Relaxed surfaces of YNiGe2 (Cmcm)

Miller indices refer to the conventional cell with roughly a = 4.1 Å, b = 16.7 Å, c = 4.1 Å. A slab's termination, or an adsorbate's site, needn't be the most stable one. Unless it was free, the lattice is the bulk crystal's, which may come from another functional.

A (110) slab (12 Ge, 6 Ni and 6 Y atoms), relaxed in r2SCAN:
24
Lattice="4.1266 0 0 0 8.5779 0 0 0 26.3644" pbc="T T F"
Y 1.032 2.8 7.956
Ge 3.095 4.98 7.969
Ni 1.032 6.014 8.478
Ge 1.032 8.332 8.577
Ge 3.095 1.037 9.461
Ni 3.095 3.322 9.914
Ge 1.032 4.508 10.231
Y 3.095 6.784 10.629
Y 1.032 1.716 11.674
Ge 3.095 4.039 12.18
Ni 1.032 5.198 12.468
Ge 1.032 7.44 12.879
Ge 3.095 0.162 13.485
Ni 3.095 2.404 13.896
Ge 1.032 3.563 14.184
Y 3.095 5.885 14.69
Y 1.032 0.817 15.736
Ge 3.095 3.093 16.133
Ni 1.032 4.279 16.451
Ge 1.032 6.565 16.904
Ge 3.095 7.847 17.788
Ni 3.095 1.588 17.887
Ge 1.032 2.621 18.395
Y 3.095 4.801 18.408

A (110) slab with H added as an adsorbate (24 Ge, 1 H, 12 Ni and 12 Y atoms), relaxed in r2SCAN with the first 24 atoms held:
49
Lattice="8.2533 0 0 0 8.5779 0 0 0 26.3644" pbc="T T F"
Y 1.032 2.8 6.706
Y 5.158 2.8 6.706
Ge 3.095 4.98 6.719
Ge 7.222 4.98 6.719
Ni 1.032 6.014 7.228
Ni 5.158 6.014 7.228
Ge 1.032 8.332 7.327
Ge 5.158 8.332 7.327
Ge 3.095 1.037 8.211
Ge 7.222 1.037 8.211
Ni 3.095 3.322 8.664
Ni 7.222 3.322 8.664
Ge 1.032 4.508 8.981
Ge 5.158 4.508 8.981
Y 3.095 6.784 9.379
Y 7.222 6.784 9.379
Y 1.032 1.716 10.424
Y 5.158 1.716 10.424
Ge 3.095 4.039 10.93
Ge 7.222 4.039 10.93
Ni 1.032 5.198 11.218
Ni 5.158 5.198 11.218
Ge 1.032 7.44 11.629
Ge 5.158 7.44 11.629
Ge 3.102 0.165 12.21
Ge 7.214 0.165 12.21
Ni 3.103 2.406 12.653
Ni 7.213 2.406 12.653
Ge 1.032 3.557 12.931
Ge 5.158 3.569 12.951
Y 3.099 5.882 13.443
Y 7.218 5.882 13.443
Y 1.032 0.79 14.408
Y 5.158 0.807 14.479
Ge 3.102 3.106 14.905
Ge 7.215 3.106 14.905
Ni 1.032 4.258 15.188
Ni 5.158 4.269 15.224
Ge 1.032 6.562 15.578
Ge 5.158 6.5 15.744
Ge 3.108 7.829 16.448
Ge 7.208 7.829 16.448
Ni 3.139 1.557 16.614
Ni 7.178 1.557 16.614
Ge 1.032 2.466 17.026
Ge 5.158 2.657 17.138
Y 2.855 4.804 17.313
Y 7.462 4.804 17.313
H 1.032 5.195 18.464

A (110) slab with H added as an adsorbate (24 Ge, 1 H, 12 Ni and 12 Y atoms), relaxed in r2SCAN with the first 24 atoms held:
49
Lattice="8.2533 0 0 0 8.5779 0 0 0 26.3644" pbc="T T F"
Y 1.032 2.8 6.706
Y 5.158 2.8 6.706
Ge 3.095 4.98 6.719
Ge 7.222 4.98 6.719
Ni 1.032 6.014 7.228
Ni 5.158 6.014 7.228
Ge 1.032 8.332 7.327
Ge 5.158 8.332 7.327
Ge 3.095 1.037 8.211
Ge 7.222 1.037 8.211
Ni 3.095 3.322 8.664
Ni 7.222 3.322 8.664
Ge 1.032 4.508 8.981
Ge 5.158 4.508 8.981
Y 3.095 6.784 9.379
Y 7.222 6.784 9.379
Y 1.032 1.716 10.424
Y 5.158 1.716 10.424
Ge 3.095 4.039 10.93
Ge 7.222 4.039 10.93
Ni 1.032 5.198 11.218
Ni 5.158 5.198 11.218
Ge 1.032 7.44 11.629
Ge 5.158 7.44 11.629
Ge 3.093 0.156 12.24
Ge 7.224 0.155 12.241
Ni 3.094 2.397 12.639
Ni 7.221 2.399 12.643
Ge 1.032 3.559 12.937
Ge 5.157 3.558 12.927
Y 3.092 5.888 13.436
Y 7.225 5.883 13.437
Y 1.034 0.823 14.498
Y 5.153 0.819 14.497
Ge 3.109 3.095 14.86
Ge 7.202 3.104 14.87
Ni 1.049 4.256 15.224
Ni 5.147 4.305 15.18
Ge 1.04 6.562 15.65
Ge 5.15 6.58 15.655
Ge 7.228 7.825 16.527
Ge 3.089 7.873 16.548
Ni 7.21 1.546 16.605
Ni 3.093 1.636 16.687
Ge 0.934 2.633 17.127
Ge 5.218 2.629 17.102
Y 3.112 4.795 17.147
Y 7.215 4.822 17.152
H 2.682 2.538 17.881
